Relaxed structures: Fm-3m TaC(100) on R-3m LiPb(10-11)

5 cells of TaC(100) on 4 of LiPb(10-11), with [031] along [1-10-1]; the film is strained by +0.1% and −0.2% in the plane and +0.2% along its normal. The learned potential PET-MAD placed the film on the substrate, for up to three pairs of terminations. DFT then relaxed up to 6 Å on each side of the interface, with the rest of the substrate held and the rest of the film rigid, and the same atoms of each slab alone.

The interface (30 C, 16 Li, 16 Pb and 30 Ta atoms), relaxed in r2SCAN+rVV10:
92
Lattice="7.0423 0 0 0.019 7.0423 0 0 0 38.4" pbc="T T F"
Pb 1.78 1.781 6.526
Pb 5.301 1.781 6.526
Pb 1.789 5.302 6.526
Pb 5.31 5.302 6.526
Li 0.019 0.022 8.269
Li 3.541 0.022 8.269
Li 0.029 3.543 8.269
Li 3.55 3.543 8.269
Pb 1.784 1.782 9.876
Pb 5.306 1.782 9.876
Pb 1.794 5.303 9.876
Pb 5.315 5.303 9.876
Li 0.019 0.019 11.622
Li 3.54 0.019 11.622
Li 0.029 3.54 11.622
Li 3.55 3.54 11.622
Pb 1.78 1.775 13.383
Pb 5.301 1.775 13.383
Pb 1.789 5.296 13.383
Pb 5.31 5.296 13.383
Li 0.066 0.002 15.224
Li 0.052 3.588 15.218
Li 3.502 3.556 15.207
Li 3.549 7.014 15.212
Pb 1.809 1.784 16.933
Pb 5.303 5.29 16.93
Pb 5.324 1.798 16.977
Pb 1.808 5.315 17.235
Li 0.243 0.7 18.834
Li 3.381 2.934 18.822
Li 6.467 3.756 18.824
Li 4.242 6.894 18.829
C 0.414 1.098 20.9
C 3.24 2.535 20.897
C 6.073 3.927 20.899
C 1.837 5.338 20.926
C 4.644 6.749 20.898
Ta 2.499 0.404 21.085
Ta 5.347 1.817 21.052
Ta 1.156 3.231 21.085
Ta 3.944 4.662 21.083
Ta 6.773 6.013 21.087
C 2.523 0.41 23.166
Ta 0.405 1.114 23.199
C 5.349 1.816 23.155
Ta 3.25 2.521 23.198
C 1.133 3.224 23.167
Ta 6.058 3.916 23.199
C 3.95 4.639 23.166
Ta 1.838 5.338 23.226
C 6.767 6.037 23.168
Ta 4.659 6.759 23.198
Ta 2.529 0.409 25.382
C 0.419 1.115 25.418
Ta 5.349 1.818 25.376
C 3.238 2.521 25.417
Ta 1.128 3.226 25.383
C 6.059 3.931 25.418
Ta 3.948 4.633 25.382
C 1.838 5.339 25.427
Ta 6.769 6.044 25.383
C 4.659 6.746 25.417
C 2.53 0.409 27.624
Ta 0.419 1.113 27.624
C 5.35 1.818 27.624
Ta 3.24 2.522 27.624
C 1.129 3.226 27.624
Ta 6.06 3.93 27.624
C 3.95 4.635 27.624
Ta 1.839 5.339 27.624
C 6.77 6.043 27.624
Ta 4.66 6.747 27.624
Ta 2.529 0.409 29.796
Ta 5.35 1.818 29.796
Ta 1.128 3.226 29.796
Ta 3.949 4.635 29.796
Ta 6.77 6.043 29.796
C 0.417 1.114 29.873
C 3.238 2.522 29.873
C 6.059 3.931 29.873
C 1.837 5.339 29.873
C 4.658 6.748 29.873
Ta 0.422 1.117 31.932
Ta 3.242 2.526 31.932
Ta 6.063 3.934 31.932
Ta 1.842 5.343 31.932
Ta 4.662 6.751 31.932
C 2.533 0.411 32.154
C 5.353 1.819 32.154
C 1.132 3.228 32.154
C 3.952 4.636 32.154
C 6.773 6.045 32.154

The strained slab of Fm-3m TaC(100) alone (30 C and 30 Ta atoms), relaxed in r2SCAN+rVV10:
60
Lattice="7.0423 0 0 0.019 7.0423 0 0 0 25.6" pbc="T T F"
C 0.448 1.132 7.191
C 3.269 2.54 7.191
C 6.09 3.949 7.191
C 1.868 5.357 7.191
C 4.689 6.766 7.191
Ta 2.559 0.428 7.374
Ta 5.38 1.836 7.374
Ta 1.158 3.245 7.374
Ta 3.979 4.653 7.374
Ta 6.8 6.061 7.374
C 2.559 0.428 9.436
C 5.38 1.836 9.436
C 1.158 3.245 9.436
C 3.979 4.653 9.436
C 6.8 6.061 9.436
Ta 0.448 1.132 9.507
Ta 3.269 2.54 9.507
Ta 6.09 3.949 9.507
Ta 1.868 5.357 9.507
Ta 4.689 6.766 9.507
Ta 2.558 0.428 11.658
C 0.448 1.132 11.712
Ta 5.379 1.836 11.658
C 3.269 2.541 11.712
Ta 1.158 3.245 11.658
C 6.089 3.949 11.712
Ta 3.978 4.653 11.658
C 1.868 5.357 11.712
Ta 6.799 6.062 11.658
C 4.689 6.766 11.712
C 2.559 0.428 13.91
Ta 0.448 1.132 13.91
C 5.38 1.836 13.91
Ta 3.269 2.541 13.91
C 1.158 3.245 13.91
Ta 6.09 3.949 13.91
C 3.979 4.653 13.91
Ta 1.868 5.357 13.91
C 6.8 6.062 13.91
Ta 4.689 6.766 13.91
Ta 2.558 0.428 16.082
Ta 5.379 1.836 16.082
Ta 1.157 3.244 16.082
Ta 3.978 4.653 16.082
Ta 6.799 6.061 16.082
C 0.447 1.132 16.16
C 3.267 2.541 16.16
C 6.088 3.949 16.16
C 1.867 5.358 16.16
C 4.687 6.766 16.16
Ta 0.451 1.136 18.218
Ta 3.272 2.544 18.218
Ta 6.092 3.953 18.218
Ta 1.871 5.361 18.218
Ta 4.691 6.77 18.218
C 2.562 0.429 18.441
C 5.382 1.838 18.441
C 1.161 3.246 18.441
C 3.982 4.655 18.441
C 6.802 6.063 18.441

The interface (30 C, 16 Li, 16 Pb and 30 Ta atoms), relaxed in r2SCAN+rVV10:
92
Lattice="7.0423 0 0 0.019 7.0423 0 0 0 40.32" pbc="T T F"
Li 0.028 0.03 7.17
Li 3.549 0.03 7.17
Li 0.037 3.551 7.17
Li 3.558 3.551 7.17
Pb 1.792 1.791 8.65
Pb 5.313 1.791 8.65
Pb 1.802 5.312 8.65
Pb 5.323 5.312 8.65
Li 0.03 0.029 10.393
Li 3.552 0.029 10.393
Li 0.04 3.55 10.393
Li 3.561 3.55 10.393
Pb 1.789 1.784 12.12
Pb 5.31 1.784 12.12
Pb 1.799 5.305 12.12
Pb 5.32 5.305 12.12
Li 0.019 0.019 13.88
Li 3.54 0.019 13.88
Li 0.029 3.54 13.88
Li 3.55 3.54 13.88
Pb 1.783 1.782 15.697
Pb 5.306 1.782 15.68
Pb 1.79 5.301 15.681
Pb 5.314 5.304 15.697
Li 0.011 0.034 17.485
Li 3.549 0.031 17.478
Li 0.011 3.536 17.48
Li 3.556 3.529 17.477
Pb 5.298 1.773 19.129
Pb 1.762 1.789 19.254
Pb 5.319 5.298 19.253
Pb 1.803 5.314 19.419
C 1.815 5.368 22.039
C 0.386 1.134 22.082
C 3.224 2.558 22.085
C 6.043 3.949 22.082
C 4.627 6.784 22.084
Ta 2.515 0.447 22.2
Ta 5.325 1.847 22.194
Ta 1.097 3.244 22.2
Ta 3.935 4.655 22.199
Ta 6.736 6.08 22.201
C 2.502 0.437 24.305
C 5.326 1.845 24.314
C 1.107 3.255 24.305
C 3.925 4.664 24.306
Ta 1.815 5.366 24.339
C 6.746 6.068 24.304
Ta 0.389 1.151 24.35
Ta 3.22 2.541 24.351
Ta 6.027 3.953 24.35
Ta 4.643 6.78 24.35
Ta 2.507 0.438 26.53
Ta 5.326 1.846 26.536
Ta 1.103 3.253 26.53
Ta 3.925 4.66 26.531
Ta 6.745 6.072 26.529
C 0.394 1.139 26.567
C 3.214 2.552 26.568
C 6.038 3.958 26.567
C 1.814 5.367 26.558
C 4.633 6.775 26.568
C 2.506 0.437 28.769
Ta 0.395 1.141 28.769
C 5.326 1.845 28.769
Ta 3.216 2.549 28.769
C 1.105 3.254 28.769
Ta 6.036 3.958 28.769
C 3.926 4.662 28.769
Ta 1.815 5.366 28.769
C 6.746 6.071 28.769
Ta 4.636 6.775 28.769
Ta 2.505 0.437 30.941
Ta 5.326 1.845 30.941
Ta 1.104 3.254 30.941
Ta 3.925 4.662 30.941
Ta 6.745 6.071 30.941
C 0.393 1.141 31.019
C 3.214 2.55 31.019
C 6.035 3.958 31.019
C 1.813 5.367 31.019
C 4.634 6.775 31.019
Ta 0.398 1.145 33.077
Ta 3.218 2.553 33.077
Ta 6.039 3.962 33.077
Ta 1.818 5.37 33.077
Ta 4.638 6.779 33.077
C 2.509 0.439 33.3
C 5.329 1.847 33.3
C 1.108 3.255 33.3
C 3.928 4.664 33.3
C 6.749 6.072 33.3
